Relaxed structures from a DFT study of an O vacancy near the interface of amorphous SiO2 on amorphous InGaZnO4 (model 2)

They can include metastable forms and reference structures, such as a clean host or a free molecule. Learned potentials proposed many of the starting structures, and made any amorphous part.

A periodic cell (Ga20In20O149Si35Zn20, charge -1, net moment 1 μB), relaxed in r2SCAN:
244
Lattice="11 0 0 0 11 0 0 0 26.7144" pbc="T T T"
O 6.991 1.444 0.134
In 8.418 5.801 0.118
O 3.514 9.041 0.147
In 10.998 9.017 0.065
Zn 9.03 1.137 0.231
O 7.254 3.954 0.528
Zn 10.722 3.499 0.628
O 6.713 6.923 0.745
O 6.808 9.502 0.912
O 9.754 10.522 0.988
Zn 5.926 0.207 1.058
Ga 2.544 10.511 1.108
Zn 2.659 7.549 1.252
O 9.724 7.767 1.265
O 3.963 6.235 1.696
O 4.23 0.032 1.8
O 9.522 2.382 1.768
Zn 2.346 2.542 1.753
O 1.439 9.164 1.812
O 1.015 4.053 2.019
O 1.62 0.837 2.15
O 9.075 5.309 2.107
In 8.5 9.207 2.272
Zn 10.697 6.548 2.382
Zn 10.556 0.723 2.455
In 7.893 3.425 2.587
In 5.721 6.666 2.605
O 3.565 3.327 2.942
O 1.49 6.824 2.941
In 2.851 5.237 3.207
O 6.595 1.963 3.325
O 7.478 7.632 3.464
Ga 4.558 10.247 3.473
O 8.942 10.804 3.539
O 6.742 5.055 3.646
Ga 1.63 8.577 3.649
O 3.534 8.74 3.713
In 0.074 3.621 3.83
O 6.361 10.175 3.763
Ga 8.487 5.965 3.858
Zn 4.82 2.385 4.021
O 0.163 1.633 4.247
Zn 1.912 0.817 4.268
Ga 7.358 0.655 4.429
O 9.134 4.055 4.407
O 4.435 6.25 4.438
O 10.068 6.726 4.431
O 3.851 0.621 4.488
O 0.913 10.005 4.623
O 1.568 4.637 5.094
Zn 6.882 8.669 5.125
Zn 10.089 0.09 5.156
Ga 5.733 5.132 5.338
Ga 3.719 7.705 5.482
O 8.629 1.335 5.644
O 4.577 3.625 5.604
O 1.797 7.773 5.552
O 5.029 9.006 5.981
In 0.258 6.32 6.131
O 6.654 6.723 6.133
O 8.302 9.566 6.114
O 6.169 0.961 6.233
Ga 2.78 3.608 6.154
O 2.374 1.788 6.304
In 9.036 3.235 6.417
O 7.042 4.215 6.42
In 4.288 0.077 6.513
Ga 1.085 9.468 6.471
O 10.986 10.963 6.941
O 9.552 5.298 7.149
O 3.986 6.671 7.068
Zn 7.852 0.374 7.284
Zn 6.139 2.685 7.277
Ga 7.727 5.777 7.339
O 2.685 9.868 7.274
Ga 0.899 1.47 7.431
O 10.889 3.002 7.429
Zn 5.583 7.745 7.509
O 10.87 8.303 7.455
Ga 9.052 8.825 7.584
O 2.819 4.108 7.919
O 8.043 2.255 8.127
O 1.089 6.09 8.215
Ga 3.007 5.931 8.411
O 8.188 7.397 8.37
O 4.404 0.608 8.586
Zn -0.001 4.506 8.656
O 8.384 10.116 8.797
Zn 3.342 2.51 8.894
O 5.404 3.057 9.023
O 1.67 1.433 9.113
O 7.193 5.225 9.097
O 5.419 8.725 9.084
Ga 0.67 7.791 9.236
In 3.538 9.695 9.176
O 2.598 7.707 9.587
Ga 8.609 2.697 9.797
Ga 8.717 6.166 9.815
O 4.223 5.712 9.882
O 0.525 9.557 10.043
Zn 9.847 10.552 10.034
Ga 5.715 4.586 10.054
O 9.947 1.491 10.191
O 9.502 4.375 10.153
O 10.319 7.072 10.25
In 7.065 8.957 10.29
In 5.267 1.312 10.399
Ga 0.676 1.989 10.53
O 3.717 2.652 10.89
O 1.038 3.804 10.852
O 7.343 2.175 11.08
Ga 3.703 7.081 11.147
O 3.502 10.59 11.067
O 7.874 7.109 11.185
O 6.111 10.623 11.311
O 8.735 9.752 11.554
Ga 2.718 3.904 11.679
In 1.578 10.117 11.753
Zn 10.568 4.681 11.904
O 5.309 7.831 11.905
O 0.903 1.097 12.113
O 3.013 5.672 12.258
In 9.64 7.943 12.258
O 2.723 8.273 12.309
In 7.62 0.469 12.436
Zn 6.664 3.585 12.373
In 6.671 6.32 12.728
In 4.433 9.654 12.746
O 10.779 6.303 12.856
Zn 1.446 7.084 13.174
O 0.308 9.053 13.328
O 6.163 2.023 13.45
O 2.557 3.426 13.456
O 8.045 4.685 13.46
O 10.332 3.474 13.598
O 8.136 7.517 13.831
O 2.429 10.512 13.823
O 8.964 0.767 13.867
In 0.923 2.105 13.9
O 5.643 10.607 14.114
In 3.415 5.095 14.289
O 5.256 6.205 14.412
Si 9.14 4.102 14.532
Si 1.126 9.872 14.502
Si 5.601 1.125 14.686
O 0.136 0.076 15.015
O 2.131 6.526 15.103
Si 9.491 10.986 15.141
O 4.125 1.595 15.183
Si 8.137 8.101 15.333
O 8.946 9.486 15.277
O 8.336 3.049 15.461
O 4.01 8.248 15.598
O 9.8 5.08 15.687
Si 5.282 7.244 15.688
O 1.606 2.489 15.757
O 6.569 8.178 15.768
O 1.429 8.951 15.793
O 6.552 1.246 16.012
Si 3.141 2.437 16.126
Si 2.508 7.79 16.06
O 3.85 4.012 16.175
O 9.12 0.752 16.509
Si 7.962 1.877 16.488
O 8.812 7.269 16.531
Si 9.373 5.854 17.046
O 5.087 6.247 16.958
Si 4.64 4.771 17.432
O 2.568 7.524 17.639
O 3.18 1.942 17.655
O 5.905 3.916 17.868
O 8.24 5.065 17.894
O 7.946 2.424 18.011
O 10.549 6.176 18.12
O 0.758 0.776 18.396
Si 7.392 3.845 18.515
O 3.628 4.856 18.662
Si 2.029 1.768 18.769
O 1.406 3.183 19.243
Si 2.571 7.922 19.205
O 9.88 9.77 19.244
O 2.991 9.458 19.467
Si 10.862 0.051 19.553
Si 10.843 6.543 19.68
O 1.114 7.534 19.761
O 2.901 1.086 19.956
O 3.628 7.049 20.043
O 7.364 3.894 20.126
Si 3.787 5.457 20.167
O 9.926 1.135 20.334
O 9.674 7.418 20.409
O 0.118 5.141 20.468
Si 2.565 10.616 20.53
Si 1.25 3.983 20.644
Si 9.289 8.985 20.587
O 0.967 10.521 20.63
O 5.247 5.244 20.748
O 7.697 9.052 20.949
O 2.64 4.732 21.035
Si 6.489 4.448 21.378
Si 9.393 0.59 21.777
O 0.97 2.855 21.767
O 9.823 9.977 21.815
O 7.77 0.541 21.865
O 3.204 10.505 21.978
O 5.868 3.229 22.234
Si 7.244 10.016 22.211
O 7.334 5.462 22.275
O 5.653 9.873 22.308
O 10.034 1.513 22.93
Si 4.41 10.609 23.027
Si 0.459 2.26 23.177
O 4.901 1.097 23.401
O 9.627 5.008 23.402
O 8.791 7.418 23.355
Si 8.261 5.887 23.534
Si 5.321 2.632 23.618
O 7.858 9.754 23.694
O 1.382 1.212 24.016
O 3.963 3.364 24.174
O 0.471 3.483 24.211
O 0.951 6.003 24.28
Si 8.87 8.675 24.38
O 3.884 9.904 24.366
Si 10.782 4.897 24.506
O 6.481 2.841 24.74
O 3.228 7.344 24.8
O 10.318 9.157 24.827
O 7.573 5.65 24.943
Si 2.067 6.372 25.395
Si 4.002 8.657 25.381
O 5.587 8.338 25.456
Si 1.215 1.261 25.651
Si 3.472 3.517 25.712
O 8.154 8.213 25.784
O 2.767 4.956 25.906
O 10.239 4.9 26.05
O 10.793 1.826 26.179
O 2.39 2.356 26.231
O 1.546 10.802 26.253
Si 6.387 2.912 26.368
O 1.312 7.146 26.592
Si 6.74 8.273 26.559
O 4.776 3.173 26.652

A periodic cell (Ga20In20O149Si35Zn20), relaxed in r2SCAN:
244
Lattice="11 0 0 0 11 0 0 0 26.7144" pbc="T T T"
In 8.404 5.776 0.099
In -0.001 9.027 0.075
Zn 9.033 1.152 0.241
O 6.993 1.44 0.155
O 3.525 9.047 0.157
O 7.256 3.942 0.54
Zn 10.732 3.509 0.624
O 6.715 6.903 0.752
O 6.807 9.48 0.915
Zn 5.907 0.172 1.002
O 9.752 10.54 1.001
Ga 2.55 10.515 1.114
Zn 2.667 7.555 1.248
O 9.738 7.803 1.304
Zn 2.36 2.545 1.734
O 3.965 6.239 1.702
O 4.236 0.039 1.804
O 9.542 2.401 1.794
O 1.45 9.168 1.824
O 1.024 4.066 2.024
O 9.081 5.322 2.105
O 1.632 0.844 2.164
In 8.496 9.225 2.278
Zn 10.707 6.556 2.373
Zn 10.569 0.722 2.456
In 7.899 3.431 2.594
In 5.727 6.658 2.606
O 3.543 3.323 2.968
O 1.493 6.826 2.95
In 2.847 5.239 3.203
O 6.605 1.992 3.366
O 7.475 7.636 3.468
Ga 4.569 10.255 3.473
O 8.944 10.813 3.55
O 6.755 5.061 3.651
Ga 1.639 8.581 3.651
O 3.543 8.748 3.724
In 0.067 3.607 3.807
O 6.369 10.183 3.769
Ga 8.494 5.977 3.851
Zn 4.821 2.391 4.03
Zn 1.923 0.824 4.273
O 0.169 1.633 4.256
Ga 7.364 0.664 4.441
O 9.149 4.062 4.411
O 4.44 6.253 4.433
O 10.073 6.727 4.438
O 3.863 0.621 4.498
O 0.923 10.006 4.627
O 1.547 4.635 5.09
Zn 6.888 8.675 5.128
Zn 10.093 0.091 5.16
Ga 5.734 5.135 5.34
Ga 3.725 7.708 5.48
O 4.568 3.64 5.604
O 1.799 7.769 5.555
O 8.638 1.339 5.655
O 5.039 9.005 5.985
Ga 2.77 3.616 6.149
In 0.255 6.326 6.135
O 6.657 6.721 6.13
O 8.31 9.567 6.114
O 6.179 0.963 6.241
O 2.37 1.797 6.293
In 9.042 3.24 6.42
O 7.046 4.213 6.413
In 4.305 0.069 6.516
Ga 1.091 9.471 6.471
O 10.992 10.965 6.94
O 9.557 5.302 7.133
O 3.99 6.669 7.058
Zn 7.866 0.379 7.294
Zn 6.152 2.687 7.284
Ga 7.733 5.777 7.333
O 2.694 9.866 7.269
Ga 0.9 1.476 7.425
O 10.896 3.011 7.425
O 10.871 8.307 7.448
Zn 5.589 7.736 7.508
Ga 9.051 8.826 7.587
O 2.809 4.116 7.913
O 8.047 2.261 8.13
O 1.086 6.091 8.198
Ga 3.008 5.94 8.404
O 8.19 7.393 8.36
O 4.412 0.603 8.582
Zn 0.02 4.497 8.675
O 8.381 10.114 8.798
Zn 3.343 2.52 8.889
O 5.397 3.063 9.017
O 1.677 1.436 9.101
O 7.196 5.221 9.085
O 5.421 8.719 9.078
Ga 0.666 7.794 9.231
In 3.544 9.693 9.174
O 2.592 7.708 9.568
Ga 8.611 2.694 9.803
Ga 8.714 6.163 9.81
O 4.227 5.721 9.869
O 0.511 9.556 10.039
Zn 9.831 10.556 10.049
O 9.504 4.374 10.144
Ga 5.721 4.59 10.059
O 9.958 1.492 10.173
O 10.316 7.069 10.235
In 7.053 8.955 10.301
In 5.27 1.323 10.393
Ga 0.686 1.984 10.523
O 1.04 3.808 10.823
O 3.709 2.644 10.881
O 7.34 2.164 11.075
Ga 3.707 7.075 11.145
O 3.492 10.578 11.059
O 7.869 7.106 11.178
O 6.098 10.628 11.292
O 8.717 9.745 11.553
Ga 2.715 3.9 11.673
In 1.57 10.112 11.745
Zn 10.569 4.676 11.899
O 5.311 7.842 11.899
O 0.91 1.099 12.107
O 3.027 5.662 12.251
In 9.639 7.943 12.255
O 2.717 8.261 12.29
Zn 6.666 3.585 12.362
In 7.581 0.456 12.461
In 6.676 6.338 12.74
O 10.782 6.304 12.835
In 4.408 9.649 12.759
Zn 1.449 7.074 13.177
O 0.306 9.054 13.308
O 6.146 2.036 13.443
O 2.534 3.425 13.444
O 8.036 4.696 13.434
O 10.32 3.484 13.583
O 8.978 0.768 13.834
O 8.145 7.523 13.825
O 2.437 10.489 13.808
In 0.902 2.108 13.898
O 5.656 10.621 14.082
In 3.41 5.079 14.291
O 5.253 6.195 14.397
Si 9.127 4.113 14.519
Si 1.125 9.865 14.49
Si 5.593 1.133 14.682
O 0.14 0.076 14.992
O 2.129 6.52 15.091
Si 9.492 10.995 15.122
O 4.112 1.583 15.181
Si 8.138 8.108 15.33
O 8.934 9.5 15.259
O 8.315 3.053 15.429
O 4.007 8.242 15.569
O 1.597 2.483 15.748
O 9.779 5.088 15.675
Si 5.277 7.235 15.676
O 6.565 8.17 15.75
O 1.421 8.94 15.776
O 6.552 1.244 16
Si 3.129 2.425 16.13
Si 2.508 7.786 16.05
O 3.839 4.001 16.17
O 9.126 0.771 16.482
Si 7.96 1.887 16.474
O 8.821 7.284 16.525
O 5.073 6.239 16.94
Si 9.362 5.86 17.043
Si 4.63 4.764 17.429
O 2.576 7.529 17.628
O 3.166 1.934 17.655
O 5.896 3.908 17.857
O 8.214 5.079 17.877
O 7.952 2.436 17.993
O 10.537 6.166 18.121
O 0.75 0.774 18.408
Si 7.383 3.849 18.506
O 3.622 4.854 18.66
Si 2.023 1.762 18.78
Si 2.57 7.922 19.199
O 1.405 3.179 19.252
O 9.874 9.77 19.258
O 2.985 9.457 19.464
Si 10.858 0.048 19.568
Si 10.839 6.539 19.68
O 1.111 7.529 19.744
O 2.899 1.081 19.965
O 3.628 7.049 20.035
O 7.357 3.892 20.116
Si 3.784 5.457 20.165
O 9.924 1.131 20.355
O 9.675 7.415 20.415
O 0.116 5.14 20.471
Si 2.563 10.609 20.534
Si 1.249 3.985 20.65
Si 9.289 8.981 20.601
O 0.965 10.516 20.641
O 5.243 5.242 20.747
O 2.639 4.735 21.038
O 7.698 9.045 20.968
Si 6.49 4.45 21.372
Si 9.398 0.582 21.798
O 0.972 2.863 21.781
O 9.825 9.968 21.834
O 7.776 0.533 21.9
O 3.204 10.491 21.983
O 5.877 3.238 22.247
Si 7.246 10.007 22.229
O 7.345 5.467 22.259
O 5.655 9.871 22.326
O 10.044 1.506 22.95
Si 4.409 10.609 23.03
Si 0.465 2.261 23.186
O 4.888 1.102 23.398
O 9.624 4.985 23.409
O 8.815 7.4 23.372
Si 8.262 5.874 23.526
Si 5.32 2.633 23.619
O 7.851 9.729 23.717
O 1.391 1.216 24.032
O 3.966 3.369 24.187
O 0.479 3.48 24.232
O 0.944 6.006 24.291
Si 8.876 8.66 24.392
O 3.891 9.912 24.381
Si 10.782 4.893 24.508
O 6.475 2.824 24.754
O 3.221 7.349 24.814
O 10.316 9.161 24.847
O 7.559 5.63 24.931
Si 2.061 6.375 25.404
Si 4.005 8.659 25.384
O 5.588 8.325 25.464
Si 1.217 1.266 25.662
Si 3.475 3.524 25.72
O 8.165 8.177 25.799
O 2.763 4.96 25.922
O 10.237 4.904 26.057
O 10.797 1.831 26.201
O 2.393 2.362 26.255
O 1.544 10.807 26.27
Si 6.382 2.904 26.376
O 1.307 7.147 26.607
Si 6.744 8.25 26.559
O 4.775 3.176 26.67

A periodic cell (Ga20In20O149Si35Zn20), relaxed in r2SCAN:
244
Lattice="11 0 0 0 11 0 0 0 26.7144" pbc="T T T"
In 8.401 5.768 0.087
In 10.992 9.029 0.063
Zn 9.013 1.143 0.222
O 6.971 1.435 0.172
O 3.532 9.061 0.153
O 7.239 3.942 0.537
Zn 10.709 3.5 0.608
O 6.727 6.912 0.734
O 6.802 9.484 0.904
Zn 5.89 0.164 1.031
O 9.739 10.538 0.987
Ga 2.536 10.523 1.099
Zn 2.665 7.572 1.243
O 9.732 7.802 1.288
Zn 2.324 2.556 1.701
O 3.961 6.248 1.684
O 4.205 0.06 1.816
O 9.52 2.393 1.776
O 1.435 9.179 1.811
O 0.996 4.075 2.006
O 1.593 0.853 2.14
O 9.077 5.317 2.082
Zn 10.706 6.539 2.336
In 8.491 9.222 2.264
Zn 10.536 0.729 2.445
In 7.88 3.423 2.586
In 5.721 6.68 2.576
O 3.515 3.328 2.929
O 1.484 6.828 2.925
In 2.839 5.247 3.185
O 6.577 1.995 3.37
O 7.466 7.644 3.453
Ga 4.53 10.261 3.487
O 8.92 10.82 3.537
O 6.739 5.075 3.61
Ga 1.609 8.577 3.638
O 3.509 8.752 3.709
O 6.336 10.18 3.731
In 0.061 3.619 3.799
Ga 8.488 5.98 3.818
Zn 4.777 2.386 3.983
Zn 1.887 0.797 4.207
O 0.165 1.646 4.268
Ga 7.328 0.646 4.434
O 9.135 4.059 4.38
O 4.415 6.268 4.414
O 10.067 6.725 4.406
O 3.804 0.631 4.507
O 0.893 10.006 4.614
O 1.539 4.638 5.072
Zn 6.853 8.685 5.112
Zn 10.062 0.107 5.151
Ga 5.718 5.16 5.291
Ga 3.694 7.714 5.473
O 1.773 7.771 5.531
O 8.599 1.35 5.643
O 4.544 3.656 5.562
O 4.997 9.019 5.962
In 0.235 6.348 6.121
O 6.62 6.742 6.1
O 8.275 9.586 6.091
O 6.141 0.885 6.192
Ga 2.756 3.644 6.161
O 7.048 4.239 6.328
O 2.397 1.821 6.421
In 9.018 3.252 6.396
In 4.224 0.073 6.538
Ga 1.067 9.486 6.465
O 10.972 10.988 6.921
Zn 6.097 2.669 7.015
O 9.538 5.322 7.085
O 3.95 6.685 7.063
Zn 7.846 0.403 7.3
Ga 7.718 5.8 7.284
O 2.659 9.822 7.301
Ga 0.845 1.501 7.444
O 10.845 3.035 7.42
O 10.841 8.323 7.408
Zn 5.559 7.745 7.488
Ga 9.038 8.845 7.554
O 2.667 4.184 7.909
O 7.989 2.286 8.107
O 1.04 6.158 8.22
O 8.172 7.405 8.312
Ga 2.975 5.975 8.427
O 4.274 0.578 8.611
O 5.17 3.036 8.608
Zn 10.969 4.548 8.653
Zn 3.178 2.521 8.825
O 8.408 10.13 8.775
O 7.144 5.229 9.009
O 5.418 8.746 9.046
O 1.486 1.516 9.185
Ga 0.612 7.83 9.227
In 3.543 9.677 9.225
O 2.574 7.709 9.625
Ga 5.632 4.407 9.735
Ga 8.426 2.893 9.771
Ga 8.662 6.214 9.795
O 4.274 5.723 9.86
O 0.471 9.624 9.959
O 9.476 4.46 10.096
Zn 9.761 10.625 10.105
O 10.256 7.151 10.243
In 7.058 9.011 10.236
In 5.249 1.454 10.275
O 9.651 1.602 10.412
Ga 0.449 2.032 10.607
O 3.848 2.95 10.723
O 6.809 3.052 10.762
O 0.925 3.797 10.978
O 6.369 10.925 10.993
O 7.789 7.163 11.124
Ga 3.683 7.073 11.162
O 3.535 10.537 11.156
O 8.704 9.705 11.584
Ga 2.651 3.898 11.674
In 1.529 10.075 11.684
O 5.228 7.948 11.905
O 0.91 1.042 12.075
Zn 10.368 4.579 12.1
O 2.963 5.663 12.251
In 9.587 7.886 12.276
O 2.622 8.233 12.353
In 7.511 0.175 12.637
In 6.519 6.304 12.635
Zn 6.825 3.726 12.701
O 10.752 6.286 12.874
In 4.225 9.567 12.944
Zn 1.458 6.911 13.19
O 0.231 9.126 13.225
O 6.311 1.998 13.436
O 2.788 3.308 13.411
O 8.565 4.445 13.378
O 10.686 3.262 13.791
O 8.042 7.482 13.796
In 1.236 1.892 13.928
O 2.375 10.533 13.874
O 8.889 0.59 13.986
O 5.709 10.626 13.975
In 3.568 5.016 14.257
O 5.225 6.304 14.464
Si 1.052 9.8 14.466
Si 9.458 3.899 14.638
Si 5.696 1.13 14.673
O 2.236 6.412 15.095
O 0.133 10.999 15.086
O 4.226 1.552 15.191
Si 9.5 10.838 15.242
Si 8.109 7.984 15.33
O 9.053 9.294 15.365
O 8.507 2.945 15.552
O 3.974 8.322 15.593
Si 5.263 7.323 15.731
O 1.344 8.776 15.668
O 1.773 2.443 15.786
O 10.042 4.94 15.776
O 6.561 8.254 15.787
O 6.627 1.186 15.997
Si 2.498 7.719 16.027
Si 3.294 2.418 16.188
O 4.008 3.981 16.185
O 8.656 6.98 16.454
O 9.122 0.587 16.617
Si 8.034 1.777 16.551
O 5.067 6.33 17.002
Si 9.491 5.748 17.066
Si 4.746 4.808 17.438
O 2.543 7.533 17.616
O 3.317 1.924 17.713
O 6.081 4.041 17.815
O 8.535 4.871 18.029
O 7.915 2.302 18.07
O 10.623 6.323 18.081
O 0.84 0.783 18.398
Si 7.495 3.775 18.562
O 3.729 4.798 18.666
Si 2.115 1.767 18.79
O 1.483 3.185 19.236
Si 2.614 7.932 19.182
O 9.925 9.787 19.235
O 3.036 9.467 19.443
Si 10.916 0.062 19.541
Si 10.895 6.587 19.667
O 1.182 7.549 19.803
O 2.95 1.084 20.003
O 3.706 7.052 19.963
Si 3.84 5.464 20.147
O 7.37 3.82 20.164
O 9.979 1.152 20.318
O 0.145 5.149 20.403
O 9.725 7.444 20.415
Si 2.603 10.6 20.532
Si 1.289 4.011 20.618
Si 9.331 9.009 20.58
O 1.004 10.514 20.623
O 5.285 5.257 20.764
O 7.737 9.071 20.941
O 2.665 4.783 21.013
Si 6.509 4.437 21.391
Si 9.43 0.614 21.759
O 1.005 2.904 21.765
O 9.857 10.002 21.811
O 7.807 0.561 21.857
O 3.224 10.449 21.984
Si 7.28 10.036 22.198
O 5.87 3.246 22.268
O 7.372 5.463 22.254
O 5.69 9.895 22.308
O 10.063 1.546 22.91
Si 4.432 10.604 23.023
Si 0.487 2.289 23.161
O 4.881 1.104 23.393
O 9.644 4.999 23.399
O 8.821 7.416 23.358
Si 8.281 5.887 23.518
Si 5.309 2.632 23.63
O 7.883 9.76 23.688
O 1.395 1.228 24.012
O 3.953 3.368 24.192
O 0.5 3.493 24.224
O 0.952 6.021 24.287
Si 8.889 8.68 24.372
O 3.916 9.914 24.377
Si 10.795 4.903 24.502
O 6.462 2.818 24.766
O 3.225 7.356 24.816
O 10.331 9.17 24.831
O 7.572 5.641 24.919
Si 2.063 6.384 25.404
Si 4.012 8.664 25.382
O 5.591 8.318 25.454
Si 1.203 1.27 25.64
Si 3.461 3.528 25.723
O 8.171 8.208 25.778
O 2.758 4.967 25.925
O 10.242 4.907 26.047
O 10.777 1.827 26.176
O 2.37 2.37 26.25
O 1.54 10.814 26.25
Si 6.362 2.896 26.387
Si 6.753 8.259 26.542
O 1.306 7.156 26.604
O 4.755 3.173 26.677

A periodic cell (Ga20In20O149Si35Zn20, charge +2), relaxed in r2SCAN:
244
Lattice="11 0 0 0 11 0 0 0 26.7144" pbc="T T T"
O 4.733 3.209 0.017
In 8.395 5.82 0.062
O 3.512 9.095 0.084
In 10.97 9.078 0.063
Zn 9.034 1.217 0.226
O 6.997 1.516 0.227
Zn 10.781 3.554 0.549
O 7.216 4.015 0.59
O 6.669 6.922 0.723
Zn 5.87 0.159 0.845
O 6.793 9.5 0.861
O 9.719 10.61 1.033
Ga 2.54 10.54 1.063
Zn 2.684 7.598 1.192
O 9.718 7.906 1.337
O 4.233 0.079 1.734
Zn 2.412 2.547 1.685
O 3.951 6.26 1.695
O 9.623 2.484 1.815
O 1.471 9.192 1.804
O 1.102 4.105 1.941
O 9.102 5.396 2.077
O 1.639 0.867 2.161
Zn 10.714 6.631 2.317
In 8.439 9.31 2.272
Zn 10.594 0.751 2.437
In 7.935 3.473 2.562
In 5.725 6.651 2.579
O 1.47 6.851 2.959
O 3.461 3.292 3.087
In 2.813 5.255 3.141
O 7.455 7.65 3.448
Ga 4.6 10.23 3.362
O 6.689 2.063 3.453
Ga 1.676 8.606 3.616
O 8.953 10.864 3.617
In 0.102 3.597 3.662
O 6.795 5.08 3.655
O 3.589 8.715 3.675
O 6.407 10.183 3.663
Ga 8.524 6.043 3.812
Zn 4.852 2.343 3.925
Zn 1.944 0.843 4.226
O 0.161 1.663 4.271
O 9.228 4.122 4.348
O 3.905 0.583 4.427
Ga 7.395 0.657 4.446
O 4.427 6.17 4.454
O 10.053 6.793 4.494
O 0.976 10.02 4.613
O 1.56 4.644 5.055
Zn 6.889 8.683 5.062
Zn 10.121 0.138 5.173
Ga 5.798 5.106 5.313
Ga 3.741 7.645 5.457
O 4.715 3.54 5.644
O 1.837 7.776 5.561
O 8.654 1.388 5.825
O 5.067 8.937 5.914
Ga 2.829 3.607 6.019
O 6.239 0.776 6.098
In 0.28 6.337 6.115
O 8.287 9.508 6.107
O 2.377 1.812 6.175
O 6.641 6.627 6.179
In 9.191 3.333 6.282
O 7.162 4.124 6.447
Ga 1.113 9.469 6.445
In 4.337 10.949 6.395
Zn 6.165 2.548 6.893
O 0.023 10.966 6.918
O 4.005 6.715 7.134
O 9.55 5.305 7.234
Zn 7.859 0.297 7.291
Ga 0.921 1.504 7.318
O 2.72 9.894 7.255
O 10.903 3.041 7.444
Ga 7.698 5.715 7.406
O 10.872 8.299 7.425
Zn 5.61 7.779 7.501
Ga 9.043 8.737 7.553
O 2.968 4.08 7.792
O 1.118 6.127 8.186
Ga 2.975 5.881 8.348
O 4.554 0.753 8.394
O 8.107 7.359 8.399
O 7.363 2.036 8.545
Zn 3.42 2.408 8.697
Zn 0.023 4.557 8.747
O 8.412 10.074 8.745
O 1.789 1.399 8.963
O 5.437 8.927 8.968
O 7.031 5.177 9.153
Ga 0.65 7.848 9.238
In 3.516 9.84 9.165
O 2.582 7.833 9.639
O 10 1.579 9.745
Ga 8.588 2.736 9.839
Ga 8.666 6.186 9.891
Zn 9.884 10.627 9.926
In 5.886 1.293 9.986
O 4.764 3.029 10.008
O 0.537 9.623 9.975
O 3.857 5.545 10.052
Ga 5.58 4.667 10.169
O 10.258 7.147 10.201
In 7.096 8.985 10.198
Ga 0.7 2.093 10.252
O 9.401 4.415 10.284
O 1.161 3.901 10.361
O 3.409 10.762 10.999
Ga 2.701 4.429 11.219
O 7.804 7.198 11.198
O 6.167 10.653 11.238
O 7.577 2.158 11.278
Ga 3.454 7.322 11.256
O 8.788 9.828 11.445
O 5.174 7.935 11.748
In 1.483 10.243 11.743
O 0.788 1.226 11.82
O 6.01 4.825 11.945
Zn 10.079 4.705 12.337
O 2.673 5.97 12.306
In 9.596 8.044 12.285
In 7.696 0.38 12.522
O 2.672 8.583 12.476
In 4.478 9.83 12.553
O 3.043 3.408 12.677
Zn 7.002 3.416 12.821
O 10.722 6.406 12.843
In 6.51 6.635 12.804
O 0.21 9.215 13.29
Zn 1.347 7.245 13.358
O 6.319 1.794 13.522
In 1.486 2.163 13.535
O 10.62 3.207 13.682
O 8.451 4.4 13.677
O 1.952 0.085 13.875
O 8.149 7.444 13.858
In 3.316 5.014 14.172
O 5.4 10.505 14.189
O 8.376 10.696 14.236
O 5.152 6.259 14.41
Si 0.878 10.073 14.553
Si 5.552 1.015 14.729
Si 9.468 3.676 14.773
O 4.079 1.659 15.014
O 2.131 3.402 15.117
O 2.174 6.574 15.077
O 10.767 10.949 15.308
Si 8.159 7.697 15.477
Si 9.243 10.424 15.531
O 8.64 2.522 15.565
O 4.031 8.337 15.637
O 1.51 9.04 15.601
Si 5.243 7.282 15.721
O 6.613 8.103 15.772
O 9.249 8.827 15.825
O 10.148 4.624 15.919
Si 3.308 2.691 15.972
Si 2.521 7.869 16.023
O 6.37 1.241 16.107
O 4.312 3.991 16.168
O 8.462 6.441 16.432
Si 7.863 1.565 16.649
O 8.68 0.192 16.822
O 5.04 6.354 17.019
O 2.704 1.995 17.25
Si 9.555 5.497 17.169
Si 4.908 4.82 17.461
O 2.448 7.636 17.599
O 6.328 4.247 17.847
O 7.793 2.172 18.133
O 10.6 6.349 18.073
O 0.555 0.819 18.315
O 8.854 4.551 18.26
Si 1.849 1.792 18.595
O 3.846 4.639 18.643
Si 7.585 3.668 18.678
O 1.32 3.201 19.171
Si 2.582 7.923 19.187
O 9.849 9.766 19.277
Si 10.788 0.076 19.548
O 3.049 9.428 19.526
O 2.894 1.081 19.605
Si 10.864 6.596 19.678
O 1.152 7.556 19.824
O 3.672 6.953 19.852
Si 3.835 5.378 20.1
O 7.35 3.712 20.259
O 9.866 1.146 20.361
O 0.106 5.163 20.421
O 9.685 7.429 20.434
Si 2.587 10.706 20.41
Si 1.221 3.994 20.584
Si 9.284 8.988 20.626
O 0.988 10.623 20.555
O 5.253 5.211 20.793
O 2.635 4.708 20.934
O 7.694 9.049 20.995
Si 6.469 4.392 21.434
O 0.963 2.876 21.733
Si 9.381 0.594 21.815
O 9.839 9.988 21.846
O 7.762 0.539 21.942
O 3.248 10.822 21.86
Si 7.212 10.016 22.233
O 5.829 3.201 22.313
O 7.325 5.445 22.275
O 5.616 9.911 22.29
O 10.044 1.53 22.949
Si 4.376 10.664 22.985
Si 0.468 2.285 23.147
O 9.615 4.975 23.386
O 8.826 7.391 23.373
Si 8.257 5.868 23.515
O 4.916 1.067 23.581
Si 5.301 2.622 23.694
O 7.798 9.705 23.725
O 1.392 1.241 24.012
O 3.939 3.37 24.227
O 0.5 3.502 24.205
O 3.761 9.834 24.223
O 0.928 6.035 24.281
Si 8.854 8.66 24.377
Si 10.779 4.907 24.472
O 6.453 2.878 24.82
O 3.23 7.304 24.837
O 7.549 5.623 24.921
O 10.273 9.206 24.853
Si 3.975 8.668 25.307
Si 2.03 6.378 25.41
O 5.574 8.396 25.41
Si 1.189 1.284 25.628
Si 3.441 3.539 25.745
O 8.157 8.145 25.792
O 10.229 4.934 26.028
O 2.699 4.955 25.959
O 10.774 1.863 26.175
O 2.375 2.352 26.272
O 1.485 10.826 26.261
Si 6.35 2.963 26.43
Si 6.717 8.259 26.513
O 1.28 7.17 26.611
